Relaxed crystal structures

ZrTiZnN (P63mc), relaxed in r2SCAN:
{"group": "P6_3mc", "cell": {"a": 3.146, "c": 13.702}, "sites": [["Zr", "2b", "1/3", "2/3", 0.099], ["Ti", "2b", "1/3", "2/3", 0.4258], ["Zn", "2b", "1/3", "2/3", 0.7678], ["N", "2a", 0, 0, 0.0014]]}
